Relaxed surfaces of Cs2Cu7Sb2 (P321)

Miller indices refer to the conventional cell with roughly a = 4.5 Å, c = 15.8 Å. A slab's termination, or an adsorbate's site, needn't be the most stable one. Unless it was free, the lattice is the bulk crystal's, which may come from another functional.

A (0001) slab (Cs2Cu7Sb2), relaxed in r2SCAN+rVV10:
11
Lattice="4.44 0 0 -2.22 3.8451 0 0 0 27.4296" pbc="T T F"
Cs 2.22 1.282 8.221
Sb 0 0 10.94
Cu 0 2.563 11.707
Cu 2.22 1.282 11.754
Cu 1.46 0 13.715
Cu -0.73 1.265 13.715
Cu 1.49 2.581 13.715
Cu 2.22 1.282 15.723
Cu 0 2.563 15.676
Sb 0 0 16.49
Cs 0 2.563 19.209
